Relaxed point defects in BaSrSn (Pnma)

Each is one defect in a periodic cell, named by the atoms that it adds and removes. Nearby atoms may have rearranged, and its site needn't be the most stable one. Unless it was free, the lattice is the bulk crystal's, which may come from another functional.

Sn in place of one Sr atom (Ba16Sn17Sr15, charge -1, atomic moments summing to 0.3 μB), relaxed in r2SCAN+rVV10:
48
Lattice="-8.8759 0 10.0933 -8.8759 0 -10.0933 -8.8759 -10.9166 0" pbc="T T T"
Ba -13.668 -7.157 -8.265
Ba -8.958 -1.1 -7.017
Sn -15.414 -4.127 -6.112
Sr -11.987 -4.119 -5.902
Sn -15.29 -9.556 -5.832
Sr -14.625 -1.39 -4.334
Sr -14.598 -6.787 -4.222
Sr -5.723 -1.436 -4.228
Sn -11.181 -6.794 -3.97
Sn -11.208 -1.388 -4.016
Ba -8.744 -4.07 -3.259
Ba -17.552 -9.572 -3.179
Ba -17.628 -4.152 -3.245
Ba -22.057 -9.552 -1.758
Ba -13.19 -9.559 -1.831
Ba -13.094 -4.058 -1.825
Sn -6.817 -6.904 -1.078
Sn -15.697 -1.266 -1.117
Sn -15.671 -6.789 -1.016
Sn -6.794 -1.416 -1.03
Sr -10.162 -6.91 -0.765
Sr -19.072 -6.837 -0.756
Sr -10.21 -1.367 -0.76
Sn -25.168 -9.547 0.378
Sr -16.367 -9.567 0.794
Sr -16.422 -4.058 0.784
Sr -7.572 -4.13 0.795
Sn -19.802 -4.073 1.003
Sn -10.956 -4.125 0.996
Sn -19.784 -9.565 1.104
Sn -11.115 -9.568 1.072
Ba -13.479 -6.828 1.813
Ba -4.6 -1.381 1.804
Ba -13.686 -1.035 1.814
Ba -8.925 -7.13 3.076
Ba -17.941 -6.811 3.195
Ba -9.078 -1.384 3.21
Sn -15.433 -9.547 4.009
Sn -15.41 -4.083 3.969
Sr -11.984 -4.084 4.189
Sr -12.064 -9.556 4.346
Sr -20.791 -9.558 4.393
Sr -14.628 -6.801 5.779
Sn -11.209 -6.821 6.074
Sn -11.193 -1.421 6.126
Ba -17.542 -9.566 6.884
Ba -13.081 -4.141 8.291
Sr -10.157 -1.281 9.318

Sn in place of one Sr atom (Ba16Sn17Sr15, charge -3, atomic moments summing to 0.3 μB), relaxed in r2SCAN+rVV10:
48
Lattice="-8.8759 0 10.0933 -8.8759 0 -10.0933 -8.8759 -10.9166 0" pbc="T T T"
Ba -13.767 -7.287 -8.32
Ba -8.998 -1.064 -7.021
Sn -15.435 -4.14 -6.109
Sr -11.988 -4.166 -5.931
Sn -15.325 -9.562 -5.775
Sr -14.588 -1.423 -4.353
Sr -14.631 -6.77 -4.209
Sr -5.758 -1.456 -4.213
Sn -11.187 -1.42 -4.023
Sn -11.192 -6.811 -3.935
Ba -17.614 -4.075 -3.186
Ba -8.713 -4.143 -3.199
Ba -17.572 -9.575 -3.123
Ba -13.235 -9.553 -1.858
Ba -22.065 -9.555 -1.767
Ba -13.057 -4.096 -1.821
Sn -6.72 -6.777 -1.179
Sn -15.607 -1.406 -1.19
Sn -15.712 -6.796 -1.023
Sn -6.833 -1.397 -1.018
Sr -10.037 -7.116 -0.69
Sr -19.099 -6.822 -0.734
Sr -10.221 -1.383 -0.74
Sn -25.08 -9.584 0.135
Sr -16.288 -9.553 0.815
Sr -16.404 -4.055 0.772
Sr -7.538 -4.146 0.787
Sn -10.899 -4.2 0.972
Sn -19.758 -4 0.986
Sn -19.758 -9.567 1.116
Sn -11.451 -9.563 1.145
Ba -13.498 -6.781 1.8
Ba -4.62 -1.408 1.795
Ba -13.774 -0.963 1.777
Ba -8.973 -7.16 3.082
Ba -17.934 -6.826 3.208
Ba -9.06 -1.348 3.216
Sn -15.41 -4.062 3.956
Sn -15.464 -9.543 4.061
Sr -11.967 -4.035 4.166
Sr -20.813 -9.56 4.396
Sr -12.111 -9.553 4.371
Sr -14.587 -6.759 5.759
Sn -11.178 -6.79 6.064
Sn -11.2 -1.395 6.161
Ba -17.51 -9.551 6.892
Ba -13.05 -4.103 8.293
Sr -10.044 -1.078 9.395

Sn in place of one Sr atom (Ba16Sn17Sr15, charge -5, atomic moments summing to 0.3 μB), relaxed in r2SCAN+rVV10:
48
Lattice="-8.8759 0 10.0933 -8.8759 0 -10.0933 -8.8759 -10.9166 0" pbc="T T T"
Ba -13.832 -7.325 -8.327
Ba -8.992 -0.821 -6.977
Sn -15.42 -4.155 -6.106
Sr -11.949 -4.165 -5.936
Sn -15.196 -9.557 -5.692
Sr -14.577 -1.446 -4.348
Sr -14.584 -6.745 -4.181
Sr -5.753 -1.48 -4.2
Sn -11.209 -1.451 -4.009
Sn -11.154 -6.808 -3.924
Ba -17.653 -9.563 -3.26
Ba -17.606 -4.082 -3.172
Ba -8.72 -4.147 -3.179
Ba -13.255 -9.563 -1.918
Ba -22.136 -9.553 -1.778
Ba -13.051 -4.058 -1.808
Sn -6.703 -6.674 -1.214
Sn -15.609 -1.49 -1.193
Sn -15.726 -6.796 -1.026
Sn -6.847 -1.392 -1.008
Sr -10.223 -1.359 -0.75
Sr -9.995 -7.153 -0.66
Sr -19.11 -6.846 -0.743
Sn -25.101 -9.612 0.096
Sr -16.264 -9.55 0.799
Sr -7.555 -4.16 0.802
Sr -16.441 -4.051 0.792
Sn -10.899 -4.193 0.966
Sn -19.778 -4.018 0.968
Sn -19.768 -9.568 1.114
Sn -11.54 -9.568 1.099
Ba -13.497 -6.751 1.778
Ba -4.62 -1.435 1.793
Ba -13.805 -0.961 1.77
Ba -9.002 -7.293 3.178
Ba -17.934 -6.846 3.213
Ba -9.051 -1.337 3.223
Sn -15.398 -4.062 3.947
Sn -15.444 -9.556 4.066
Sr -11.959 -4.031 4.162
Sr -20.748 -9.562 4.385
Sr -12.049 -9.545 4.368
Sr -14.588 -6.748 5.746
Sn -11.21 -6.742 6.093
Sn -11.179 -1.394 6.158
Ba -17.501 -9.559 6.899
Ba -13.055 -4.131 8.286
Sr -10.038 -1.071 9.411

Ba in place of one Sn atom (Ba17Sn15Sr16, charge +2, atomic moments summing to 0.6 μB), loosely relaxed in r2SCAN+rVV10:
48
Lattice="-8.8759 0 10.0933 -8.8759 0 -10.0933 -8.8759 -10.9166 0" pbc="T T T"
Sr -16.313 -9.546 -9.708
Ba -13.48 -6.768 -8.357
Ba -9.253 -1.757 -7.041
Ba -16.486 -9.565 -6.242
Sn -15.401 -4.159 -6.13
Sr -12.044 -4.166 -5.764
Sr -14.539 -1.386 -4.314
Sr -14.602 -6.805 -4.139
Sr -5.762 -1.387 -4.1
Sn -11.212 -6.869 -3.97
Sn -11.118 -1.378 -4.009
Ba -17.52 -4.08 -3.248
Ba -8.658 -4.103 -3.231
Ba -17.625 -9.56 -2.85
Ba -21.941 -9.523 -1.89
Ba -13.076 -4.131 -1.799
Ba -13.058 -9.554 -1.727
Sn -6.732 -6.746 -1.181
Sn -15.613 -1.449 -1.17
Sn -15.62 -6.852 -0.981
Sn -6.772 -1.346 -0.956
Sr -10.117 -6.838 -0.782
Sr -19.033 -6.77 -0.748
Sr -10.192 -1.408 -0.737
Sr -16.369 -4.125 0.728
Sr -7.513 -4.1 0.732
Sr -16.434 -9.56 0.849
Sn -19.846 -9.549 1.031
Sn -19.844 -4.109 1.083
Sn -10.977 -4.092 1.09
Sn -10.719 -9.553 1.188
Ba -13.487 -1.436 1.731
Ba -13.484 -6.867 1.867
Ba -4.609 -1.347 1.857
Ba -9.267 -6.423 3.1
Ba -17.928 -6.816 3.226
Ba -9.05 -1.37 3.226
Sn -15.324 -9.553 3.975
Sn -15.421 -4.005 3.973
Sr -20.849 -9.545 4.26
Sr -11.919 -9.547 4.314
Sr -12.078 -4.007 4.332
Sr -14.583 -6.788 5.762
Sn -11.171 -6.795 6.102
Sn -11.241 -1.321 6.129
Ba -17.541 -9.557 6.727
Ba -13.08 -4.079 8.298
Sr -10.118 -1.353 9.3

Ba in place of one Sn atom (Ba17Sn15Sr16, charge +4), relaxed in r2SCAN+rVV10:
48
Lattice="-8.8759 0 10.0933 -8.8759 0 -10.0933 -8.8759 -10.9166 0" pbc="T T T"
Sr -16.201 -9.564 -9.438
Ba -13.398 -6.684 -8.36
Ba -9.117 -1.92 -7.175
Sn -15.349 -4.091 -6.153
Ba -17.862 -9.575 -5.806
Sr -12.013 -4.141 -5.762
Sr -14.689 -6.911 -4.32
Sr -14.538 -1.403 -4.26
Sr -5.835 -1.293 -4.309
Sn -10.987 -1.259 -4.172
Sn -11.255 -6.869 -3.984
Ba -17.494 -4.111 -3.265
Ba -8.623 -4.097 -3.281
Ba -17.631 -9.572 -2.334
Ba -21.957 -9.536 -1.88
Ba -13.106 -4.269 -1.847
Ba -13.005 -9.569 -1.729
Sn -6.701 -6.772 -1.073
Sn -15.562 -1.43 -1.084
Sn -6.744 -1.303 -1.054
Sn -15.593 -6.915 -1.048
Sr -10.081 -6.854 -0.806
Sr -19.085 -6.725 -0.778
Sr -10.29 -1.49 -0.799
Sr -16.312 -4.212 0.671
Sr -7.471 -4 0.665
Sn -19.807 -9.562 0.968
Sr -16.353 -9.583 0.966
Sn -19.826 -4.092 1.014
Sn -10.973 -4.116 1.045
Sn -10.709 -9.567 1.219
Ba -13.427 -6.822 1.844
Ba -13.413 -1.518 1.769
Ba -4.55 -1.408 1.816
Ba -9.116 -6.298 2.941
Ba -17.915 -6.83 3.248
Ba -9.053 -1.372 3.238
Sn -15.338 -4.103 3.952
Sn -15.499 -9.561 4.091
Sr -20.772 -9.552 4.217
Sr -12.294 -9.554 4.241
Sr -12.008 -4.071 4.341
Sr -14.568 -6.802 5.836
Sn -10.991 -6.969 5.962
Sn -11.283 -1.327 6.116
Ba -17.538 -9.565 6.873
Ba -13.1 -3.962 8.236
Sr -10.065 -1.351 9.275

Ba in place of one Sn atom (Ba17Sn15Sr16, charge -2), loosely relaxed in r2SCAN+rVV10:
48
Lattice="-8.8759 0 10.0933 -8.8759 0 -10.0933 -8.8759 -10.9166 0" pbc="T T T"
Sr -16.271 -9.529 -9.624
Ba -13.488 -6.772 -8.38
Ba -9.136 -1.736 -6.975
Ba -16.646 -9.57 -6.357
Sn -15.36 -4.063 -6.12
Sr -12.024 -4.166 -5.778
Sr -14.525 -1.36 -4.297
Sr -14.666 -6.862 -4.194
Sr -5.799 -1.353 -4.161
Sn -11.21 -6.887 -3.968
Sn -11.133 -1.399 -3.989
Ba -17.517 -4.082 -3.276
Ba -8.671 -4.129 -3.258
Ba -17.573 -9.547 -3.041
Ba -21.895 -9.523 -1.864
Ba -13.106 -4.149 -1.801
Ba -13.09 -9.533 -1.747
Sn -6.738 -6.757 -1.186
Sn -15.626 -1.433 -1.176
Sn -15.61 -6.826 -0.967
Sn -6.751 -1.364 -0.942
Sr -19.006 -6.788 -0.759
Sr -10.106 -6.849 -0.756
Sr -10.169 -1.379 -0.749
Sr -16.417 -9.554 0.822
Sr -16.379 -4.113 0.757
Sr -7.515 -4.11 0.766
Sn -19.822 -9.543 1.081
Sn -19.832 -4.102 1.078
Sn -10.966 -4.093 1.078
Sn -10.746 -9.551 1.186
Ba -13.506 -1.395 1.693
Ba -13.465 -6.841 1.88
Ba -4.571 -1.363 1.884
Ba -17.938 -6.851 3.236
Ba -9.179 -6.475 3.213
Ba -9.063 -1.347 3.237
Sn -15.301 -9.56 3.964
Sn -15.392 -4.124 3.987
Sr -21.116 -9.568 4.266
Sr -11.868 -9.539 4.339
Sr -12.065 -4.001 4.304
Sr -14.57 -6.829 5.783
Sn -11.22 -6.746 6.148
Sn -11.233 -1.321 6.14
Ba -17.556 -9.578 6.718
Ba -13.08 -4.052 8.278
Sr -10.105 -1.33 9.33

Ba in place of one Sn atom (Ba17Sn15Sr16, charge -4), loosely relaxed in r2SCAN+rVV10:
48
Lattice="-8.8759 0 10.0933 -8.8759 0 -10.0933 -8.8759 -10.9166 0" pbc="T T T"
Sr -16.273 -9.528 -9.594
Ba -13.524 -6.784 -8.356
Ba -9.215 -1.665 -6.907
Ba -16.481 -9.645 -6.266
Sn -15.368 -4.048 -6.128
Sr -12.042 -4.147 -5.801
Sr -14.584 -1.353 -4.291
Sr -14.664 -6.886 -4.213
Sr -5.717 -1.332 -4.169
Sn -11.197 -6.854 -3.963
Sn -11.216 -1.394 -3.978
Ba -17.512 -4.109 -3.255
Ba -8.665 -4.075 -3.281
Ba -17.604 -9.586 -3.088
Ba -21.919 -9.551 -1.851
Ba -13.123 -4.146 -1.804
Ba -13.112 -9.486 -1.738
Sn -6.731 -6.768 -1.206
Sn -15.63 -1.447 -1.155
Sn -15.652 -6.798 -0.97
Sn -6.763 -1.35 -0.967
Sr -19.043 -6.813 -0.771
Sr -10.087 -6.844 -0.757
Sr -10.19 -1.371 -0.771
Sr -16.43 -9.539 0.811
Sr -16.411 -4.074 0.803
Sr -7.513 -4.111 0.763
Sn -19.861 -4.11 1.046
Sn -10.943 -4.09 1.047
Sn -19.828 -9.549 1.085
Sn -10.743 -9.551 1.174
Ba -13.501 -1.408 1.731
Ba -13.468 -6.819 1.862
Ba -4.581 -1.355 1.877
Ba -17.934 -6.818 3.233
Ba -9.167 -6.569 3.23
Ba -9.035 -1.335 3.22
Sn -15.318 -9.555 3.955
Sn -15.36 -4.116 3.996
Sr -21.02 -9.565 4.299
Sr -11.876 -9.536 4.318
Sr -12.008 -4.049 4.285
Sr -14.555 -6.827 5.771
Sn -11.219 -6.781 6.142
Sn -11.159 -1.357 6.118
Ba -17.549 -9.554 6.729
Ba -13.104 -4.057 8.268
Sr -10.127 -1.335 9.318

Ba in place of one Sn atom (Ba17Sn15Sr16, charge +3, atomic moments summing to 0.3 μB), relaxed in r2SCAN+rVV10:
48
Lattice="-8.8759 0 10.0933 -8.8759 0 -10.0933 -8.8759 -10.9166 0" pbc="T T T"
Sr -16.183 -9.507 -9.432
Ba -13.448 -6.702 -8.341
Ba -9.093 -1.876 -7.125
Sn -15.344 -4.041 -6.133
Ba -17.751 -9.488 -5.871
Sr -12.012 -4.123 -5.764
Sr -14.712 -6.939 -4.371
Sr -14.527 -1.365 -4.254
Sr -5.842 -1.294 -4.295
Sn -10.99 -1.257 -4.15
Sn -11.262 -6.867 -3.989
Ba -17.489 -4.1 -3.265
Ba -8.61 -4.09 -3.282
Ba -17.596 -9.612 -2.415
Ba -21.925 -9.523 -1.893
Ba -13.103 -4.263 -1.864
Ba -13.008 -9.557 -1.748
Sn -15.584 -6.895 -1.06
Sn -6.696 -6.741 -1.108
Sn -15.55 -1.406 -1.073
Sn -6.733 -1.315 -1.012
Sr -10.08 -6.835 -0.807
Sr -19.064 -6.735 -0.779
Sr -10.274 -1.485 -0.793
Sr -16.306 -4.193 0.686
Sr -7.474 -4.008 0.693
Sn -19.813 -9.562 0.983
Sr -16.367 -9.567 0.951
Sn -19.809 -4.092 1.037
Sn -10.984 -4.106 1.036
Sn -10.706 -9.562 1.186
Ba -13.434 -6.82 1.846
Ba -13.417 -1.508 1.783
Ba -4.542 -1.39 1.847
Ba -9.109 -6.296 2.95
Ba -17.917 -6.811 3.251
Ba -9.035 -1.362 3.253
Sn -15.323 -4.12 3.947
Sn -15.461 -9.538 4.073
Sr -20.799 -9.557 4.231
Sr -12.225 -9.547 4.238
Sr -11.992 -4.061 4.338
Sr -14.53 -6.794 5.822
Sn -10.976 -6.949 5.971
Sn -11.254 -1.33 6.121
Ba -17.533 -9.549 6.859
Ba -13.09 -3.953 8.245
Sr -10.049 -1.347 9.28

Ba in place of one Sn atom (Ba17Sn15Sr16, charge +1, atomic moments summing to 0.9 μB), loosely relaxed in r2SCAN+rVV10:
48
Lattice="-8.8759 0 10.0933 -8.8759 0 -10.0933 -8.8759 -10.9166 0" pbc="T T T"
Sr -16.252 -9.542 -9.632
Ba -13.529 -6.751 -8.332
Ba -9.164 -1.804 -7.031
Ba -16.873 -9.566 -6.202
Sn -15.369 -4.049 -6.128
Sr -12.035 -4.149 -5.762
Sr -14.506 -1.355 -4.302
Sr -14.675 -6.854 -4.24
Sr -5.805 -1.36 -4.198
Sn -11.239 -6.879 -3.965
Sn -11.062 -1.347 -4.036
Ba -17.493 -4.083 -3.256
Ba -8.641 -4.118 -3.239
Ba -17.572 -9.551 -2.796
Ba -21.914 -9.523 -1.899
Ba -13.094 -4.172 -1.813
Ba -13.06 -9.55 -1.725
Sn -6.713 -6.744 -1.166
Sn -15.596 -1.44 -1.169
Sn -15.619 -6.859 -0.995
Sn -6.759 -1.332 -0.971
Sr -10.093 -6.843 -0.777
Sr -19.052 -6.751 -0.748
Sr -10.205 -1.426 -0.738
Sr -16.354 -4.148 0.727
Sr -7.496 -4.066 0.728
Sr -16.429 -9.556 0.874
Sn -19.853 -9.549 1.035
Sn -19.837 -4.098 1.08
Sn -10.975 -4.102 1.082
Sn -10.723 -9.555 1.157
Ba -13.531 -1.438 1.753
Ba -13.464 -6.852 1.872
Ba -4.586 -1.353 1.868
Ba -9.172 -6.377 3.108
Ba -17.927 -6.837 3.239
Ba -9.05 -1.356 3.244
Sn -15.326 -9.551 3.988
Sn -15.393 -4.114 3.975
Sr -20.939 -9.558 4.256
Sr -11.941 -9.543 4.284
Sr -12.061 -4.023 4.326
Sr -14.552 -6.822 5.787
Sn -11.123 -6.821 6.075
Sn -11.251 -1.326 6.132
Ba -17.547 -9.569 6.741
Ba -13.081 -4.037 8.279
Sr -10.093 -1.344 9.308

Ba in place of one Sn atom (Ba17Sn15Sr16, charge -1, atomic moments summing to 0.9 μB), relaxed in r2SCAN+rVV10:
48
Lattice="-8.8759 0 10.0933 -8.8759 0 -10.0933 -8.8759 -10.9166 0" pbc="T T T"
Sr -16.321 -9.532 -9.687
Ba -13.529 -6.792 -8.341
Ba -9.248 -1.698 -6.949
Ba -16.474 -9.688 -6.282
Sn -15.383 -4.045 -6.121
Sr -12.045 -4.162 -5.786
Sr -14.549 -1.348 -4.299
Sr -14.646 -6.853 -4.199
Sr -5.739 -1.365 -4.184
Sn -11.201 -6.861 -3.968
Sn -11.164 -1.407 -3.972
Ba -8.652 -4.091 -3.252
Ba -17.509 -4.089 -3.241
Ba -17.593 -9.568 -2.989
Ba -21.899 -9.525 -1.83
Ba -13.079 -9.532 -1.775
Ba -13.092 -4.142 -1.809
Sn -6.746 -6.734 -1.179
Sn -15.625 -1.446 -1.166
Sn -15.619 -6.805 -0.968
Sn -6.75 -1.356 -0.978
Sr -19.028 -6.806 -0.751
Sr -10.122 -6.834 -0.765
Sr -10.175 -1.372 -0.745
Sr -16.402 -9.548 0.813
Sr -16.392 -4.102 0.775
Sr -7.52 -4.086 0.755
Sn -19.801 -9.548 1.074
Sn -19.839 -4.115 1.065
Sn -10.953 -4.086 1.072
Sn -10.766 -9.551 1.16
Ba -13.526 -1.392 1.75
Ba -13.462 -6.832 1.863
Ba -4.6 -1.363 1.862
Ba -17.947 -6.83 3.227
Ba -9.206 -6.505 3.191
Ba -9.063 -1.344 3.22
Sn -15.315 -9.548 3.964
Sn -15.387 -4.116 3.991
Sr -21.025 -9.551 4.266
Sr -11.866 -9.543 4.33
Sr -12.038 -4.025 4.294
Sr -14.569 -6.831 5.785
Sn -11.196 -6.771 6.138
Sn -11.192 -1.343 6.115
Ba -17.568 -9.559 6.731
Ba -13.078 -4.062 8.277
Sr -10.127 -1.338 9.32

Ba in place of one Sn atom (Ba17Sn15Sr16, charge -3, atomic moments summing to 0.3 μB), relaxed in r2SCAN+rVV10:
48
Lattice="-8.8759 0 10.0933 -8.8759 0 -10.0933 -8.8759 -10.9166 0" pbc="T T T"
Sr -16.331 -9.516 -9.666
Ba -13.529 -6.807 -8.354
Ba -9.177 -1.617 -6.885
Ba -16.375 -9.601 -6.334
Sn -15.366 -4.043 -6.123
Sr -12.033 -4.168 -5.797
Sr -14.576 -1.358 -4.293
Sr -14.649 -6.849 -4.203
Sr -5.777 -1.373 -4.173
Sn -11.186 -6.864 -3.966
Sn -11.229 -1.438 -3.946
Ba -17.516 -4.098 -3.252
Ba -8.65 -4.097 -3.273
Ba -17.627 -9.569 -3.078
Ba -21.923 -9.542 -1.828
Ba -13.085 -9.527 -1.769
Ba -13.104 -4.119 -1.826
Sn -6.749 -6.732 -1.208
Sn -15.642 -1.444 -1.174
Sn -15.619 -6.802 -0.966
Sn -6.747 -1.365 -0.941
Sr -10.105 -6.841 -0.761
Sr -10.167 -1.369 -0.75
Sr -19.018 -6.814 -0.75
Sr -16.411 -9.547 0.807
Sr -16.404 -4.083 0.783
Sr -7.523 -4.107 0.776
Sn -19.795 -9.556 1.082
Sn -19.84 -4.111 1.057
Sn -10.953 -4.094 1.059
Sn -10.786 -9.546 1.151
Ba -13.527 -1.382 1.744
Ba -13.464 -6.823 1.86
Ba -4.578 -1.377 1.88
Ba -17.952 -6.833 3.233
Ba -9.192 -6.566 3.244
Ba -9.067 -1.328 3.233
Sn -15.296 -9.557 3.953
Sn -15.374 -4.14 3.978
Sr -21.032 -9.564 4.274
Sr -11.839 -9.546 4.344
Sr -12.036 -4.025 4.288
Sr -14.575 -6.829 5.774
Sn -11.202 -1.354 6.126
Sn -11.243 -6.753 6.173
Ba -17.555 -9.57 6.705
Ba -13.078 -4.065 8.264
Sr -10.122 -1.332 9.329

Ba in place of one Sn atom (Ba17Sn15Sr16, charge +5, atomic moments summing to 0.2 μB), relaxed in r2SCAN+rVV10:
48
Lattice="-8.8759 0 10.0933 -8.8759 0 -10.0933 -8.8759 -10.9166 0" pbc="T T T"
Sr -16.207 -9.565 -9.474
Ba -13.368 -6.666 -8.381
Ba -9.15 -1.919 -7.181
Sn -15.364 -4.118 -6.157
Ba -17.882 -9.579 -5.77
Sr -12.025 -4.138 -5.765
Sr -14.669 -6.866 -4.287
Sr -14.559 -1.412 -4.268
Sr -5.813 -1.329 -4.28
Sn -11.007 -1.251 -4.172
Sn -11.261 -6.862 -3.979
Ba -17.498 -4.138 -3.263
Ba -8.632 -4.073 -3.282
Ba -17.677 -9.566 -2.304
Ba -21.969 -9.542 -1.896
Ba -13.095 -4.248 -1.847
Ba -12.984 -9.571 -1.693
Sn -15.597 -6.917 -1.058
Sn -6.698 -6.773 -1.077
Sn -15.563 -1.426 -1.084
Sn -6.75 -1.295 -1.06
Sr -10.077 -6.843 -0.812
Sr -19.099 -6.726 -0.774
Sr -10.284 -1.495 -0.8
Sr -16.305 -4.197 0.661
Sr -7.478 -4.015 0.656
Sn -19.823 -9.568 0.956
Sr -16.37 -9.574 0.973
Sn -19.831 -4.094 1.011
Sn -10.979 -4.111 1.043
Sn -10.69 -9.567 1.246
Ba -13.424 -6.811 1.835
Ba -13.371 -1.546 1.754
Ba -4.556 -1.41 1.81
Ba -9.15 -6.304 2.921
Ba -17.899 -6.796 3.242
Ba -9.038 -1.407 3.235
Sn -15.336 -4.082 3.947
Sn -15.54 -9.563 4.095
Sr -12.334 -9.557 4.235
Sr -20.593 -9.549 4.223
Sr -12.003 -4.075 4.343
Sr -14.571 -6.804 5.83
Sn -10.999 -6.985 5.956
Sn -11.289 -1.324 6.116
Ba -17.517 -9.568 6.898
Ba -13.106 -3.971 8.237
Sr -10.068 -1.354 9.272

Sr in place of one Sn atom (Ba16Sn15Sr17, charge +2, atomic moments summing to 0.5 μB), loosely relaxed in r2SCAN+rVV10:
48
Lattice="-8.8759 0 10.0933 -8.8759 0 -10.0933 -8.8759 -10.9166 0" pbc="T T T"
Ba -13.531 -6.724 -8.341
Ba -9.178 -1.861 -7.076
Sr -16.792 -9.571 -6.198
Sn -15.387 -4.043 -6.121
Sr -12.049 -4.153 -5.761
Sr -14.477 -1.349 -4.308
Sr -14.731 -6.845 -4.234
Sr -5.85 -1.362 -4.227
Sn -10.984 -1.327 -4.058
Sn -11.291 -6.894 -3.971
Ba -8.638 -4.151 -3.249
Ba -17.507 -4.04 -3.243
Ba -17.65 -9.557 -2.618
Ba -21.916 -9.538 -1.906
Ba -13.109 -4.202 -1.807
Ba -13.065 -9.549 -1.714
Sn -6.701 -6.717 -1.169
Sn -15.588 -1.454 -1.19
Sn -15.628 -6.87 -0.985
Sn -6.753 -1.312 -0.979
Sr -10.087 -6.847 -0.793
Sr -19.068 -6.742 -0.74
Sr -10.212 -1.452 -0.732
Sr -25.08 -9.542 0.42
Sr -16.359 -4.155 0.727
Sr -7.499 -4.039 0.716
Sr -16.426 -9.554 0.906
Sn -19.871 -9.556 1.048
Sn -19.858 -4.1 1.067
Sn -10.992 -4.108 1.062
Sn -10.611 -9.552 1.214
Ba -13.548 -1.461 1.739
Ba -13.462 -6.85 1.877
Ba -4.585 -1.343 1.881
Ba -9.176 -6.346 3.035
Ba -17.944 -6.849 3.253
Ba -9.076 -1.331 3.258
Sn -15.299 -9.543 4.002
Sn -15.387 -4.144 3.973
Sr -21.049 -9.556 4.262
Sr -11.897 -9.542 4.281
Sr -12.05 -4.026 4.32
Sr -14.491 -6.832 5.798
Sn -11.015 -6.85 6.05
Sn -11.294 -1.312 6.129
Ba -17.566 -9.566 6.714
Ba -13.086 -3.993 8.281
Sr -10.082 -1.329 9.305

Sr in place of one Sn atom (Ba16Sn15Sr17, charge +4), relaxed in r2SCAN+rVV10:
48
Lattice="-8.8759 0 10.0933 -8.8759 0 -10.0933 -8.8759 -10.9166 0" pbc="T T T"
Sr -16.194 -9.555 -9.449
Ba -13.405 -6.662 -8.351
Ba -9.122 -1.899 -7.189
Sn -15.349 -4.072 -6.148
Sr -17.826 -9.567 -5.831
Sr -12.013 -4.122 -5.755
Sr -14.734 -6.901 -4.311
Sr -14.492 -1.382 -4.265
Sr -5.876 -1.285 -4.303
Sn -10.938 -1.219 -4.193
Sn -11.281 -6.866 -3.981
Ba -17.496 -4.093 -3.272
Ba -8.631 -4.098 -3.275
Ba -17.683 -9.571 -2.362
Ba -21.967 -9.522 -1.878
Ba -13.117 -4.281 -1.848
Ba -13.006 -9.558 -1.702
Sn -6.693 -6.758 -1.081
Sn -15.563 -1.424 -1.095
Sn -15.6 -6.901 -1.04
Sn -6.752 -1.289 -1.043
Sr -10.079 -6.846 -0.806
Sr -19.1 -6.71 -0.788
Sr -10.286 -1.485 -0.798
Sr -16.326 -4.201 0.674
Sr -7.484 -3.992 0.672
Sn -19.83 -9.555 0.975
Sr -16.38 -9.564 0.953
Sn -19.842 -4.084 1.017
Sn -10.988 -4.105 1.045
Sn -10.671 -9.557 1.249
Ba -13.414 -1.523 1.769
Ba -4.565 -1.384 1.829
Ba -13.437 -6.821 1.857
Ba -9.125 -6.296 2.932
Ba -17.916 -6.824 3.255
Ba -9.052 -1.357 3.254
Sn -15.342 -4.102 3.954
Sn -15.49 -9.551 4.077
Sr -20.774 -9.543 4.225
Sr -12.277 -9.543 4.235
Sr -12.009 -4.062 4.35
Sr -14.525 -6.799 5.83
Sn -10.952 -6.987 5.931
Sn -11.305 -1.308 6.123
Ba -17.532 -9.557 6.855
Ba -13.116 -3.927 8.237
Sr -10.069 -1.337 9.278

Sr in place of one Sn atom (Ba16Sn15Sr17, charge +3, atomic moments summing to 0.2 μB), loosely relaxed in r2SCAN+rVV10:
48
Lattice="-8.8759 0 10.0933 -8.8759 0 -10.0933 -8.8759 -10.9166 0" pbc="T T T"
Sr -16.194 -9.498 -9.415
Ba -13.469 -6.695 -8.337
Ba -9.118 -1.876 -7.14
Sn -15.353 -4.033 -6.127
Sr -17.678 -9.517 -5.913
Sr -12.024 -4.122 -5.758
Sr -14.768 -6.952 -4.376
Sr -14.495 -1.361 -4.254
Sr -5.891 -1.286 -4.298
Sn -10.971 -1.23 -4.169
Sn -11.291 -6.874 -3.986
Ba -17.491 -4.098 -3.262
Ba -8.619 -4.104 -3.277
Ba -17.658 -9.596 -2.431
Ba -21.962 -9.531 -1.882
Ba -13.131 -4.278 -1.859
Ba -13.021 -9.55 -1.713
Sn -15.603 -6.895 -1.055
Sn -6.698 -6.739 -1.117
Sn -15.569 -1.402 -1.076
Sn -6.749 -1.312 -1.008
Sr -10.086 -6.842 -0.807
Sr -19.095 -6.723 -0.785
Sr -10.281 -1.483 -0.793
Sr -16.328 -4.195 0.685
Sr -7.49 -4.009 0.693
Sr -16.389 -9.563 0.942
Sn -19.84 -9.558 0.985
Sn -19.836 -4.088 1.033
Sn -11.005 -4.104 1.032
Sn -10.687 -9.558 1.225
Ba -13.45 -6.817 1.845
Ba -13.432 -1.518 1.778
Ba -4.565 -1.391 1.86
Ba -9.121 -6.302 2.95
Ba -17.925 -6.817 3.255
Ba -9.04 -1.361 3.251
Sn -15.335 -4.13 3.951
Sn -15.467 -9.54 4.069
Sr -20.804 -9.556 4.236
Sr -12.216 -9.555 4.229
Sr -12.004 -4.058 4.343
Sr -14.506 -6.803 5.819
Sn -10.964 -6.978 5.944
Sn -11.285 -1.323 6.126
Ba -17.535 -9.552 6.864
Ba -13.115 -3.934 8.247
Sr -10.07 -1.335 9.287
